Relaxed point defects in Ru3SeS5 (Pmn21)

Each is one defect in a periodic cell, named by the atoms that it adds and removes. Nearby atoms may have rearranged, and its site needn't be the most stable one. Unless it was free, the lattice is the bulk crystal's, which may come from another functional.

Ru in place of one S atom (Ru25S39Se8, charge +2), loosely relaxed in r2SCAN:
72
Lattice="0 9.2536 5.7084 0 9.2536 -5.7084 -10.8271 0 5.7084" pbc="T T T"
Se -0.018 8.958 -3.554
S -3.608 9.031 -3.542
Ru -1.83 10.406 -2.845
S -0.001 7.104 -2.157
S -3.602 7.207 -2.183
S -3.602 11.831 -2.18
S -1.795 4.848 -0.68
S -9.041 9.466 -0.683
Se -5.396 9.504 -0.683
S -1.799 9.469 -0.685
S -1.799 14.1 -0.682
Ru -0.003 17.28 -0.05
Ru -0.004 3.411 -0.044
Ru -3.572 3.465 0.016
Ru -0.003 8.036 -0.042
Ru -7.254 8.098 0.017
Ru -3.565 8.058 -0.002
Ru -3.567 12.711 0.007
Ru 0.001 12.673 -0.037
S -9.052 11.279 0.648
S -1.798 2.038 0.676
S -9.019 6.669 0.682
S -1.791 6.655 0.671
S -5.424 6.755 0.7
S -1.806 11.287 0.675
S -5.382 11.382 0.672
S -1.801 15.916 0.672
S -3.598 8.962 2.149
S -7.21 13.71 2.125
S -7.21 4.407 2.188
S -3.616 4.402 2.174
S -7.217 9.034 2.185
Se -0.015 8.99 2.168
Se -0.002 13.616 2.172
S -3.612 13.664 2.16
Ru -5.403 1.208 2.816
Ru -5.416 5.835 2.82
Ru -5.401 10.498 2.841
Ru -5.387 15.125 2.82
Ru -8.985 5.793 2.872
Ru -1.833 5.776 2.864
Ru -8.966 10.429 2.894
Ru -1.879 10.405 2.862
Ru -1.849 15.042 2.865
Ru -9.005 15.077 2.876
Ru -7.196 11.885 3.403
S -7.212 2.556 3.532
S -0.014 7.112 3.546
S -7.211 7.203 3.547
S -3.605 7.19 3.529
S -0.021 11.734 3.546
S -3.617 11.863 3.541
S -7.21 16.472 3.542
S -10.826 11.749 3.553
S -9.033 4.835 5.017
Se -5.405 4.884 5.022
S -9.029 9.469 5.041
Se -5.405 9.513 5.042
S -1.806 9.472 5.026
S -9.047 14.095 5.016
Se -5.401 14.142 5.016
Ru -7.261 12.647 5.632
Ru -7.252 3.44 5.681
Ru -7.257 8.093 5.727
Ru -3.569 8.079 5.713
S -9.027 6.68 6.392
S -5.412 6.772 6.407
S -9.056 11.283 6.394
S -5.389 11.376 6.412
Se -10.818 4.363 7.871
S -7.215 9.036 7.891
Ru -9.001 10.42 8.571

Ru in place of one S atom (Ru25S39Se8, charge +4), loosely relaxed in r2SCAN:
72
Lattice="0 9.2536 5.7084 0 9.2536 -5.7084 -10.8271 0 5.7084" pbc="T T T"
S -3.618 8.959 -3.538
Ru -1.814 10.442 -2.783
S -3.606 7.184 -2.158
S -3.605 11.841 -2.153
S -1.802 4.817 -0.669
S -9.007 9.46 -0.675
Se -5.41 9.501 -0.675
S -1.834 14.1 -0.666
S -1.796 9.472 -0.639
Ru -0.004 12.619 -0.135
Ru -3.589 3.431 0.015
Ru -0.002 3.373 -0.036
Ru -7.243 8.044 0.016
Ru -0.001 8.033 -0.02
Ru -3.579 8.079 0.032
Ru -3.571 12.698 0.042
S -1.833 2.013 0.668
S -9.041 6.639 0.693
S -5.394 6.732 0.706
S -1.803 6.673 0.701
S -8.96 11.267 0.663
S -1.828 11.274 0.71
S -5.465 11.373 0.695
S -1.791 15.917 0.707
S -7.195 8.858 2.124
S -7.208 4.386 2.206
S -3.606 4.384 2.17
Se -0.004 4.396 2.17
Se -10.766 8.995 2.206
S -3.655 9.031 2.189
Se -0.009 8.983 2.197
S -3.635 13.631 2.192
Se -0.004 13.581 2.19
S -7.218 13.688 2.161
Ru -5.375 1.186 2.823
Ru -5.389 5.811 2.833
Ru -5.643 10.432 2.825
Ru -5.415 15.072 2.826
Ru -8.998 5.765 2.89
Ru -1.876 5.805 2.886
Ru -8.761 10.395 2.884
Ru -1.884 10.403 2.884
Ru -1.845 15.022 2.889
Ru -8.971 15.07 2.883
Ru -10.79 11.716 3.447
S -7.197 2.568 3.536
S -3.659 11.803 3.54
S -7.202 16.463 3.526
S -10.819 7.102 3.576
S -7.206 7.13 3.572
S -0.016 7.124 3.579
S -3.633 7.203 3.554
S -0.012 11.703 3.574
S -7.232 11.943 3.599
S -9.043 4.826 5.04
Se -5.4 4.876 5.045
Se -5.448 9.497 5.05
S -9.014 14.117 5.04
Se -5.399 14.141 5.044
S -8.984 9.463 5.061
S -1.81 9.462 5.06
Ru -7.256 3.462 5.72
Ru -7.255 8.061 5.745
Ru -3.576 8.058 5.724
Ru -7.255 12.731 5.749
Ru -10.813 17.307 5.701
S -9.038 6.661 6.402
S -5.413 6.738 6.414
S -9 11.267 6.404
S -5.419 11.372 6.421
S -7.204 9.014 7.901
Ru -8.982 10.415 8.583

Ru in place of one S atom (Ru25S39Se8, charge -2), loosely relaxed in r2SCAN:
72
Lattice="0 9.2536 5.7084 0 9.2536 -5.7084 -10.8271 0 5.7084" pbc="T T T"
S -3.621 9.034 -3.553
Se -0.018 8.971 -3.554
Ru -1.852 10.405 -2.854
S -0.022 7.097 -2.156
S -3.612 7.19 -2.182
S -0.007 11.723 -2.159
S -3.616 11.816 -2.178
S -1.804 4.829 -0.695
S -9.043 9.465 -0.692
Se -5.396 9.503 -0.693
S -1.796 9.456 -0.697
S -1.799 14.085 -0.696
Ru 0.001 3.418 -0.044
Ru -3.579 3.454 0.003
Ru -7.256 8.101 0.011
Ru -3.553 8.066 -0.002
Ru -3.574 12.711 0.002
Ru -0.006 12.669 -0.045
Ru -0.022 17.29 -0.05
S -1.799 2.056 0.682
S -9.033 6.692 0.689
S -1.791 6.666 0.676
S -5.41 6.767 0.697
S -9.038 11.308 0.686
S -1.801 11.305 0.681
S -5.397 11.388 0.697
S -1.805 15.927 0.677
S -3.575 8.983 2.149
S -7.214 4.439 2.195
S -3.625 4.414 2.155
S -7.213 9.077 2.166
S -7.211 13.645 2.197
S -3.621 13.671 2.152
Ru -5.416 1.199 2.812
Ru -5.41 5.841 2.822
Ru -5.353 10.43 2.783
Ru -5.403 15.103 2.806
Ru -8.987 5.804 2.878
Ru -1.837 5.767 2.864
Ru -9.022 10.409 2.85
Ru -1.828 10.404 2.86
Ru -1.846 15.026 2.863
Ru -8.989 15.068 2.861
S -0.001 7.103 3.548
S -7.212 7.21 3.541
S -3.587 7.192 3.522
S -3.609 11.808 3.529
Ru -7.17 11.86 3.457
S -7.209 16.448 3.539
S -7.211 2.561 3.556
S -0.002 11.731 3.551
S -9.017 4.831 5.017
Se -5.421 4.88 5.018
S -9.027 9.469 5.013
Se -5.417 9.521 5.007
S -1.803 9.46 5.015
S -9.012 14.066 5.011
Se -5.447 14.115 5.004
Ru -7.256 3.444 5.701
Ru -10.826 8.04 5.664
Ru -7.254 8.096 5.725
Ru -3.573 8.085 5.712
Ru -7.284 12.765 5.8
S -9.022 6.683 6.398
S -5.42 6.772 6.408
S -9.021 11.318 6.391
S -5.429 11.402 6.413
Se -10.813 4.367 7.872
Se -10.821 8.992 7.868
S -7.214 9.047 7.873
Se -10.819 13.623 7.869
Ru -8.985 10.416 8.573

Ru in place of one S atom (Ru25S39Se8, charge -4), loosely relaxed in r2SCAN:
72
Lattice="0 9.2536 5.7084 0 9.2536 -5.7084 -10.8271 0 5.7084" pbc="T T T"
Se -0.033 8.976 -3.563
S -3.62 9.059 -3.567
Ru -1.851 10.406 -2.851
S -0.024 7.08 -2.15
S -3.611 7.173 -2.17
S -0.004 11.698 -2.15
S -3.615 11.791 -2.16
S -1.804 4.802 -0.708
S -9.041 9.435 -0.71
S -1.795 9.432 -0.709
Se -5.397 9.485 -0.705
S -1.798 14.056 -0.709
Ru -3.577 3.455 0.006
Ru -7.253 8.099 0.012
Ru -3.551 8.066 0
Ru -3.576 12.709 0.009
Ru -0.002 12.67 -0.044
Ru -0.02 17.29 -0.049
S -1.8 2.079 0.695
S -9.03 6.714 0.704
S -1.788 6.692 0.692
S -5.412 6.788 0.711
S -9.035 11.326 0.693
S -1.798 11.328 0.694
S -5.404 11.406 0.702
S -1.806 15.951 0.693
S -3.626 4.443 2.141
S -3.58 9.013 2.137
S -7.209 9.116 2.141
S -3.625 13.695 2.143
S -7.212 4.45 2.197
S -7.208 13.646 2.206
Ru -5.415 1.2 2.809
Ru -5.41 5.842 2.828
Ru -9.023 10.388 2.843
Ru -5.364 10.424 2.778
Ru -5.408 15.108 2.803
Ru -8.989 5.804 2.882
Ru -1.835 5.763 2.869
Ru -1.829 10.401 2.857
Ru -1.845 15.022 2.872
Ru -8.987 15.071 2.855
S -3.586 7.169 3.537
S -3.611 11.781 3.542
Ru -7.2 11.856 3.466
S -7.21 2.558 3.557
S -0.004 7.086 3.554
S -7.211 7.174 3.563
S -0.003 11.709 3.561
S -7.209 16.416 3.556
S -9.022 4.809 5.009
Se -5.418 4.863 5.015
S -9.028 9.445 4.986
S -1.804 9.432 4.998
Se -5.418 9.508 4.992
S -9.011 14.05 5
Se -5.436 14.103 4.998
Ru -10.825 3.418 5.667
Ru -7.254 3.447 5.705
Ru -10.823 8.045 5.663
Ru -7.254 8.097 5.722
Ru -3.577 8.084 5.712
Ru -7.265 12.777 5.789
S -9.019 6.705 6.41
S -5.422 6.793 6.419
S -9.025 11.339 6.403
S -5.423 11.424 6.417
Se -10.81 4.383 7.862
Se -10.818 9.006 7.859
S -7.214 9.081 7.854
Se -10.817 13.642 7.859
Ru -8.985 10.421 8.572

Ru in place of one S atom (Ru25S39Se8, charge +1, atomic moments summing to 1 μB), loosely relaxed in r2SCAN:
72
Lattice="0 9.2536 5.7084 0 9.2536 -5.7084 -10.8271 0 5.7084" pbc="T T T"
Se -0.029 8.958 -3.554
S -3.61 9.031 -3.543
Ru -1.835 10.411 -2.85
S -0.002 7.104 -2.157
S -3.61 7.199 -2.183
S -0.004 11.745 -2.151
S -3.607 11.829 -2.18
S -1.799 4.845 -0.685
S -9.034 9.465 -0.684
Se -5.403 9.503 -0.684
S -1.799 9.468 -0.69
S -1.798 14.101 -0.686
Ru 0 3.421 -0.043
Ru -3.573 3.462 0.013
Ru 0 8.04 -0.043
Ru -7.254 8.089 0.018
Ru -3.564 8.067 -0.002
Ru -3.568 12.717 0.006
Ru 0 12.675 -0.035
Ru -0.004 17.286 -0.049
S -1.796 2.044 0.673
S -9.027 6.67 0.683
S -1.792 6.66 0.668
S -5.415 6.757 0.701
S -9.055 11.283 0.653
S -1.801 11.294 0.673
S -5.383 11.381 0.677
S -1.802 15.919 0.669
S -7.211 13.683 2.124
S -7.21 4.408 2.188
S -3.612 4.406 2.171
S -7.218 9.043 2.184
S -3.58 8.98 2.155
Se -0.005 8.988 2.168
Se -0.002 13.618 2.172
S -3.61 13.661 2.166
Ru -5.409 1.201 2.814
Ru -5.415 5.834 2.822
Ru -5.416 10.477 2.834
Ru -5.398 15.117 2.821
Ru -8.985 5.793 2.873
Ru -1.832 5.785 2.862
Ru -8.984 10.424 2.896
Ru -1.849 10.411 2.858
Ru -1.845 15.045 2.864
Ru -8.999 15.069 2.875
Ru -7.211 11.882 3.397
S -7.21 2.562 3.527
S -0.005 7.109 3.547
S -7.212 7.206 3.542
S -3.606 7.197 3.526
S -0.011 11.737 3.549
S -3.615 11.841 3.535
S -7.211 16.464 3.541
S -9.024 4.836 5.016
Se -5.412 4.884 5.021
S -9.027 9.465 5.041
Se -5.412 9.512 5.038
S -1.801 9.471 5.019
S -9.033 14.093 5.019
Se -5.413 14.135 5.016
Ru -7.253 3.442 5.681
Ru -7.254 8.084 5.725
Ru -3.57 8.084 5.711
Ru -7.261 12.673 5.683
S -9.028 6.679 6.395
S -5.41 6.77 6.411
S -9.048 11.288 6.391
S -5.399 11.38 6.41
Se -10.823 4.363 7.876
S -7.215 9.035 7.885
Ru -8.992 10.417 8.57

Ru in place of one S atom (Ru25S39Se8, charge -1, atomic moments summing to 1 μB), loosely relaxed in r2SCAN:
72
Lattice="0 9.2536 5.7084 0 9.2536 -5.7084 -10.8271 0 5.7084" pbc="T T T"
Se -0.031 8.961 -3.552
S -3.612 9.035 -3.549
Ru -1.845 10.415 -2.851
S -0.014 7.104 -2.158
S -3.617 7.194 -2.183
S -0.003 11.732 -2.15
S -3.617 11.823 -2.178
S -1.804 4.837 -0.694
S -9.033 9.463 -0.688
Se -5.404 9.503 -0.688
S -1.799 9.462 -0.696
S -1.8 14.093 -0.695
Ru -0.002 3.423 -0.042
Ru -3.576 3.46 0.009
Ru -0.001 8.045 -0.044
Ru -7.254 8.087 0.015
Ru -3.559 8.069 -0.003
Ru -3.57 12.714 0.005
Ru -0.004 12.677 -0.037
Ru -0.013 17.29 -0.05
S -1.799 2.05 0.675
S -9.035 6.678 0.683
S -1.793 6.664 0.669
S -5.408 6.761 0.7
S -9.048 11.296 0.671
S -1.797 11.301 0.676
S -5.391 11.386 0.689
S -1.804 15.922 0.67
S -7.214 4.424 2.182
S -3.617 4.411 2.163
S -3.573 8.987 2.152
S -7.212 9.054 2.174
S -7.209 13.653 2.175
S -3.616 13.667 2.16
Ru -5.413 1.193 2.814
Ru -5.412 5.835 2.822
Ru -5.377 10.447 2.806
Ru -5.399 15.107 2.815
Ru -8.986 5.799 2.876
Ru -1.835 5.782 2.861
Ru -9.008 10.412 2.87
Ru -1.834 10.412 2.858
Ru -1.845 15.039 2.863
Ru -8.998 15.064 2.869
Ru -7.198 11.848 3.415
S -7.21 2.562 3.54
S -7.21 7.207 3.54
S -3.6 7.198 3.523
S -3.611 11.822 3.533
S -7.211 16.453 3.539
S -0.001 11.735 3.552
S -9.017 4.833 5.018
Se -5.42 4.88 5.02
S -9.028 9.466 5.025
Se -5.418 9.52 5.025
S -1.8 9.465 5.014
S -9.013 14.08 5.018
Se -5.434 14.123 5.011
Ru -7.255 3.442 5.691
Ru -7.254 8.089 5.725
Ru -3.571 8.088 5.712
Ru -7.263 12.735 5.764
S -9.027 6.678 6.394
S -5.413 6.771 6.409
S -9.027 11.31 6.392
S -5.42 11.399 6.414
Se -10.821 4.365 7.875
Se -10.826 8.991 7.872
S -7.215 9.04 7.877
Se -10.824 13.622 7.877
Ru -8.987 10.412 8.573
S -10.825 7.105 9.255

Ru in place of one S atom (Ru25S39Se8, charge -3, atomic moments summing to 0.9 μB), loosely relaxed in r2SCAN:
72
Lattice="0 9.2536 5.7084 0 9.2536 -5.7084 -10.8271 0 5.7084" pbc="T T T"
Se -0.031 8.979 -3.559
S -3.612 9.053 -3.562
Ru -1.845 10.416 -2.853
S -3.611 7.18 -2.172
S -3.619 11.795 -2.164
S -0.014 7.088 -2.148
S -0.002 11.711 -2.143
S -1.805 4.812 -0.709
S -9.032 9.443 -0.699
S -1.796 9.441 -0.709
Se -5.401 9.482 -0.701
S -1.803 14.068 -0.709
Ru -3.577 3.455 0.006
Ru -7.255 8.09 0.017
Ru -3.554 8.068 0.001
Ru -3.575 12.713 0.007
Ru -0.01 12.679 -0.038
Ru -0.015 17.298 -0.048
S -1.797 2.076 0.688
S -9.035 6.707 0.702
S -1.785 6.689 0.683
S -5.41 6.78 0.707
S -9.039 11.325 0.688
S -1.801 11.323 0.688
S -5.398 11.398 0.694
S -1.804 15.95 0.683
S -3.615 4.436 2.144
S -3.558 8.995 2.145
S -3.618 13.692 2.147
S -7.218 4.435 2.188
S -7.211 9.096 2.155
S -7.21 13.663 2.174
Ru -5.414 1.191 2.811
Ru -5.41 5.824 2.82
Ru -5.368 10.411 2.787
Ru -5.4 15.109 2.811
Ru -8.987 5.801 2.879
Ru -1.837 5.784 2.868
Ru -9.014 10.4 2.865
Ru -1.831 10.415 2.86
Ru -1.844 15.039 2.867
Ru -8.996 15.072 2.87
Ru -7.169 11.864 3.427
S -7.21 2.551 3.544
S -3.604 7.177 3.533
S -3.618 11.789 3.543
S -0.001 7.095 3.556
S -7.205 7.173 3.556
S -7.21 16.422 3.557
S -9.018 4.814 5.01
Se -5.418 4.866 5.015
S -9.021 9.446 5.003
S -1.804 9.443 5.001
Se -5.421 9.503 5.004
S -9.021 14.056 5.01
Se -5.442 14.102 5.002
Ru -10.826 3.427 5.671
Ru -7.254 3.438 5.688
Ru -10.823 8.052 5.664
Ru -7.254 8.082 5.722
Ru -3.574 8.09 5.71
Ru -7.288 12.738 5.764
S -9.028 6.701 6.412
S -5.414 6.789 6.42
S -9.04 11.332 6.407
S -5.42 11.413 6.415
Se -10.821 4.383 7.871
Se -10.826 9.007 7.865
S -7.214 9.068 7.855
Se -10.825 13.641 7.867
Ru -8.986 10.412 8.574
S -10.824 11.717 9.272

Se in place of one Ru atom (Ru23S40Se9, charge +2), loosely relaxed in r2SCAN:
72
Lattice="0 9.2536 5.7084 0 9.2536 -5.7084 -10.8271 0 5.7084" pbc="T T T"
S -3.602 9.017 -3.531
Se -0.021 8.964 -3.531
Ru -1.841 10.413 -2.839
S -0.017 7.118 -2.156
S -3.605 7.213 -2.172
S -0.006 11.728 -2.151
S -3.601 11.831 -2.186
S -1.804 4.852 -0.677
S -9.036 9.458 -0.679
Se -5.416 9.505 -0.689
S -1.8 9.475 -0.68
S -1.785 14.11 -0.681
Ru -0.02 3.418 -0.042
Ru -3.568 3.457 0.018
Ru -7.256 8.087 0.022
Ru -3.566 8.083 0.014
Ru -0.006 8.051 -0.037
Ru -3.548 12.713 0.015
Ru -0.012 17.281 -0.042
S -1.802 2.037 0.678
S -9.037 6.672 0.675
S -1.797 6.668 0.677
S -5.407 6.768 0.698
S -9.181 11.183 0.708
S -5.248 11.312 0.74
S -1.786 11.291 0.678
S -1.803 15.918 0.68
S -7.211 4.447 2.128
S -3.604 4.403 2.169
Se -0.009 4.352 2.181
S -7.214 9.018 2.182
S -3.592 9.008 2.184
Se -0.013 8.98 2.176
S -3.599 13.647 2.188
Se -0.014 13.615 2.164
S -7.196 13.711 2.32
Ru -5.403 1.202 2.801
Ru -5.409 5.837 2.812
Ru -5.398 10.434 2.824
Ru -5.405 15.082 2.832
Ru -8.998 5.789 2.861
Ru -1.839 5.787 2.863
Ru -9.001 10.389 2.876
Ru -1.84 10.42 2.871
Ru -8.989 15.034 2.884
Ru -1.845 15.04 2.87
S -7.206 2.532 3.367
S -0.007 7.11 3.55
S -7.216 7.208 3.524
S -3.6 7.215 3.527
S -0.009 11.741 3.543
S -3.609 11.824 3.546
S -7.213 16.467 3.543
S -7.21 11.775 3.556
S -9.149 4.925 4.985
Se -5.288 4.953 5.001
S -9.029 9.465 5.032
Se -5.415 9.505 5.035
S -1.796 9.473 5.027
S -9.035 14.096 5.036
Se -5.401 14.139 5.04
Se -7.24 3.456 5.712
Ru -7.257 8.071 5.722
Ru -3.567 8.091 5.724
Ru -10.823 12.667 5.668
Ru -7.254 12.707 5.712
S -9.032 6.683 6.4
S -5.414 6.775 6.421
S -9.039 11.289 6.379
S -5.399 11.387 6.395
S -7.213 9.017 7.875
Ru -8.993 10.41 8.562

Se in place of one Ru atom (Ru23S40Se9, charge +4), loosely relaxed in r2SCAN:
72
Lattice="0 9.2536 5.7084 0 9.2536 -5.7084 -10.8271 0 5.7084" pbc="T T T"
Se 0 8.981 -3.553
S -3.621 9.022 -3.543
Ru -1.855 10.426 -2.862
S -3.626 7.228 -2.182
S -1.806 4.865 -0.676
S -9.017 9.486 -0.685
Se -5.412 9.522 -0.693
S -1.8 9.462 -0.704
S -1.988 14.196 -0.723
Ru 0.001 3.429 -0.046
Ru -3.568 3.474 0.007
Ru -7.249 8.093 0.006
Ru -3.574 8.095 0.008
Ru 0 8.068 -0.04
Ru -3.576 12.723 0.009
S -1.81 2.045 0.652
S -9.027 6.703 0.687
S -1.802 6.675 0.669
S -5.412 6.771 0.694
S -1.984 11.231 0.714
S -9.018 11.296 0.655
S -5.435 11.393 0.688
S -1.8 15.959 0.684
S -7.192 4.403 2.181
S -3.621 4.406 2.162
Se -0.002 4.395 2.155
S -7.205 9.021 2.163
S -3.628 9.017 2.172
Se -0.002 8.997 2.172
S -7.201 13.658 2.158
S -3.628 13.659 2.184
Se -0.003 13.665 2.284
Ru -5.409 1.212 2.806
Ru -5.412 5.84 2.81
Ru -1.857 10.436 2.845
Ru -5.416 10.463 2.807
Ru -5.413 15.094 2.809
Ru -8.963 5.79 2.865
Ru -1.86 5.798 2.877
Ru -8.97 10.423 2.85
Ru -8.966 15.043 2.877
Ru -1.862 15.055 2.865
S -10.826 11.673 3.398
S -7.2 2.591 3.53
S -3.628 2.595 3.509
S -7.203 7.225 3.523
S -3.634 7.24 3.519
S -7.196 11.848 3.507
S -3.629 11.847 3.533
S -7.195 16.491 3.516
S -10.823 7.126 3.554
S -9.017 4.862 5.036
Se -5.438 4.905 5.023
S -9.024 9.458 5.007
Se -5.42 9.521 5.016
S -1.803 9.489 5.021
S -8.837 14.191 4.987
Se -5.391 14.159 5.023
Ru -7.258 3.465 5.713
Ru -7.253 8.085 5.715
Ru -3.574 8.103 5.715
Se -10.826 12.681 5.655
Ru -7.249 12.716 5.717
Ru -10.826 17.298 5.655
S -9.028 6.673 6.381
S -5.406 6.772 6.401
S -8.843 11.229 6.424
S -5.386 11.393 6.395
S -7.194 9.015 7.877
Ru -8.968 10.427 8.553
S -10.824 7.122 9.246
S -10.824 11.72 9.274

Se in place of one Ru atom (Ru23S40Se9, charge +3, atomic moments summing to 0.9 μB), loosely relaxed in r2SCAN:
72
Lattice="0 9.2536 5.7084 0 9.2536 -5.7084 -10.8271 0 5.7084" pbc="T T T"
Se -0.002 8.983 -3.551
S -3.621 9.026 -3.543
Ru -1.853 10.426 -2.867
S -3.627 7.224 -2.184
S -1.81 4.862 -0.678
S -9.016 9.481 -0.685
Se -5.412 9.522 -0.688
S -1.8 9.467 -0.704
S -1.971 14.202 -0.722
Ru 0.001 17.305 -0.051
Ru 0.001 3.436 -0.043
Ru -3.57 3.47 0.006
Ru -7.248 8.092 0.007
Ru -3.574 8.094 0.006
Ru 0.001 8.07 -0.039
Ru -3.586 12.723 0.009
S -1.808 2.048 0.653
S -9.029 6.697 0.683
S -1.8 6.68 0.667
S -5.411 6.771 0.694
S -1.966 11.228 0.711
S -9.02 11.299 0.656
S -5.428 11.391 0.692
S -1.8 15.953 0.681
S -7.198 4.406 2.177
S -3.619 4.411 2.16
Se -0.001 4.404 2.152
S -7.203 9.024 2.162
S -3.626 9.02 2.174
Se -0.002 8.996 2.174
S -7.204 13.663 2.157
S -3.623 13.662 2.18
Se -0.002 13.657 2.288
Ru -5.41 1.207 2.811
Ru -5.414 5.834 2.809
Ru -8.973 10.419 2.844
Ru -5.416 10.46 2.811
Ru -5.411 15.087 2.809
Ru -8.969 5.797 2.869
Ru -1.855 5.806 2.866
Ru -1.853 10.432 2.854
Ru -8.97 15.052 2.868
Ru -1.856 15.06 2.869
S -10.825 11.68 3.394
S -7.198 2.587 3.529
S -3.63 2.593 3.511
S -7.201 7.221 3.521
S -3.635 7.235 3.516
S -7.198 11.845 3.507
S -3.631 11.843 3.531
S -7.192 16.487 3.514
S -10.823 7.127 3.557
S -9.013 4.86 5.033
Se -5.433 4.904 5.023
S -9.021 9.464 5.006
Se -5.42 9.521 5.02
S -1.807 9.484 5.02
S -8.852 14.199 4.989
Se -5.397 14.158 5.023
Ru -7.256 3.462 5.713
Ru -7.251 8.083 5.713
Ru -3.577 8.102 5.716
Se -10.826 12.681 5.652
Ru -7.24 12.715 5.715
S -9.029 6.677 6.378
S -5.408 6.77 6.402
S -8.861 11.225 6.422
S -5.394 11.39 6.4
S -7.197 9.017 7.879
Ru -8.972 10.422 8.563
S -10.824 7.126 9.249
S -10.823 11.713 9.282

S in place of one Ru atom (Ru23S41Se8, charge +2), loosely relaxed in r2SCAN:
72
Lattice="0 9.2536 5.7084 0 9.2536 -5.7084 -10.8271 0 5.7084" pbc="T T T"
S -3.614 9.026 -3.534
Se -0.003 8.98 -3.543
Ru -1.843 10.425 -2.855
S 0.001 7.117 -2.154
S -3.617 7.211 -2.18
S -3.623 11.838 -2.185
S -1.809 4.851 -0.68
S -9.017 9.472 -0.68
Se -5.412 9.52 -0.681
S -1.796 9.475 -0.686
S -1.918 14.188 -0.714
Ru 0.001 3.428 -0.04
Ru -3.576 3.468 0.011
Ru -7.246 8.089 0.013
Ru -3.578 8.088 0.008
Ru 0.001 8.057 -0.037
Ru -3.574 12.722 0.012
Ru 0.001 17.303 -0.045
S -1.81 2.049 0.666
S -9.031 6.681 0.678
S -1.802 6.678 0.67
S -5.413 6.762 0.695
S -1.919 11.232 0.713
S -9.021 11.298 0.67
S -5.414 11.39 0.697
S -1.8 15.937 0.673
S -7.207 4.403 2.175
S -3.62 4.409 2.168
Se -0.005 4.398 2.16
S -7.208 9.025 2.168
S -3.63 9.016 2.178
Se 0 8.987 2.176
Se 0 13.629 2.25
S -7.201 13.66 2.162
S -3.619 13.658 2.179
Ru -5.409 1.203 2.818
Ru -5.417 5.827 2.811
Ru -5.416 10.461 2.817
Ru -5.41 15.083 2.809
Ru -8.981 5.788 2.871
Ru -1.853 5.805 2.865
Ru -8.983 10.413 2.855
Ru -1.852 10.416 2.863
Ru -8.974 15.044 2.865
Ru -1.845 15.045 2.868
S -10.823 11.697 3.442
S -7.197 2.578 3.533
S -7.21 7.212 3.524
S -3.636 7.226 3.524
S -7.208 11.835 3.52
S -3.628 11.833 3.537
S -7.195 16.475 3.52
S 0.001 11.702 3.573
S -9.014 4.848 5.031
Se -5.422 4.894 5.024
S -9.026 9.47 5.025
Se -5.423 9.521 5.027
S -1.803 9.476 5.026
Se -5.409 14.149 5.021
S -8.904 14.182 4.996
Ru -7.253 3.456 5.718
Ru -7.248 8.076 5.716
Ru -3.58 8.105 5.722
S -10.824 12.674 5.66
Ru -7.247 12.713 5.718
S -9.028 6.675 6.381
S -5.404 6.763 6.401
S -8.908 11.233 6.424
S -5.405 11.388 6.407
S -7.196 9.014 7.883
Ru -8.974 10.414 8.573
S -10.823 7.121 9.256

S in place of one Ru atom (Ru23S41Se8, charge +4), loosely relaxed in r2SCAN:
72
Lattice="0 9.2536 5.7084 0 9.2536 -5.7084 -10.8271 0 5.7084" pbc="T T T"
S -3.615 9.019 -3.537
Se -0.003 8.98 -3.544
Ru -1.851 10.427 -2.848
S -3.618 7.219 -2.178
S -3.626 11.842 -2.193
S -1.808 4.858 -0.673
S -9.017 9.48 -0.683
Se -5.412 9.518 -0.689
S -1.798 9.463 -0.692
S -1.971 14.181 -0.719
Ru 0.001 3.428 -0.04
Ru -3.571 3.466 0.012
Ru -7.248 8.085 0.008
Ru -3.577 8.092 0.012
Ru 0 8.062 -0.038
Ru -3.559 12.72 0.013
Ru 0 17.295 -0.045
S -1.808 2.04 0.66
S -9.031 6.693 0.686
S -1.803 6.67 0.673
S -5.414 6.764 0.701
S -1.968 11.238 0.715
S -9.022 11.29 0.663
S -5.431 11.388 0.691
S -1.802 15.948 0.681
S -7.201 4.399 2.184
S -3.62 4.398 2.169
Se -0.004 4.376 2.17
S -7.208 9.016 2.166
S -3.626 9.013 2.177
Se -0.002 8.99 2.175
S -7.202 13.649 2.164
Se 0 13.648 2.24
S -3.623 13.654 2.187
Ru -5.411 1.205 2.811
Ru -5.413 5.83 2.817
Ru -1.853 10.438 2.843
Ru -5.415 10.46 2.811
Ru -5.413 15.085 2.815
Ru -8.97 5.783 2.865
Ru -1.855 5.786 2.883
Ru -8.975 10.417 2.862
Ru -8.973 15.027 2.884
Ru -1.855 15.042 2.862
S -7.201 2.588 3.532
S -7.208 7.218 3.527
S -3.633 7.232 3.524
S -10.823 11.678 3.454
S -7.203 11.839 3.511
S -3.627 11.843 3.536
S -7.198 16.48 3.52
S -10.825 7.118 3.555
S -9.015 4.855 5.038
Se -5.437 4.897 5.03
S -9.025 9.457 5.018
Se -5.423 9.518 5.019
S -1.804 9.484 5.023
S -8.854 14.174 4.992
Se -5.393 14.153 5.028
Ru -7.257 3.455 5.719
Ru -7.25 8.079 5.72
Ru -3.578 8.101 5.718
S -10.823 12.677 5.664
Ru -7.264 12.711 5.718
S -9.028 6.667 6.384
S -5.403 6.765 6.408
S -8.859 11.237 6.425
S -5.39 11.388 6.401
S -7.199 9.011 7.882
Ru -8.974 10.432 8.552
S -10.823 7.116 9.255
S -10.825 11.725 9.275
